Relaxed crystal structures

ZnNiPt2O6 (R3), relaxed in r2SCAN:
{"group": "R3", "cell": {"a": 5.194, "c": 13.694}, "sites": [["Ni", "3a", 0, 0, 0.348], ["Zn", "3a", 0, 0, 0.619], ["Pt", "3a", 0, 0, 0.1452], ["Pt", "3a", 0, 0, 0.8294], ["O", "9b", 0.3089, 1.0131, 0.237], ["O", "9b", 0.6896, -0.0047, 0.7399]]}

Ti4Co3Ni9 (P-6m2), relaxed in r2SCAN:
{"group": "P-6m2", "cell": {"a": 5.056, "c": 8.259}, "sites": [["Ti", "1a", 0, 0, 0], ["Ti", "2h", "1/3", "2/3", 0.245], ["Ti", "1f", "2/3", "1/3", 0.5], ["Co", "3j", 0.5077, 0.4923, 0], ["Ni", "6n", 0.8335, 0.1665, 0.2515], ["Ni", "3k", 0.1607, 0.8393, 0.5]]}
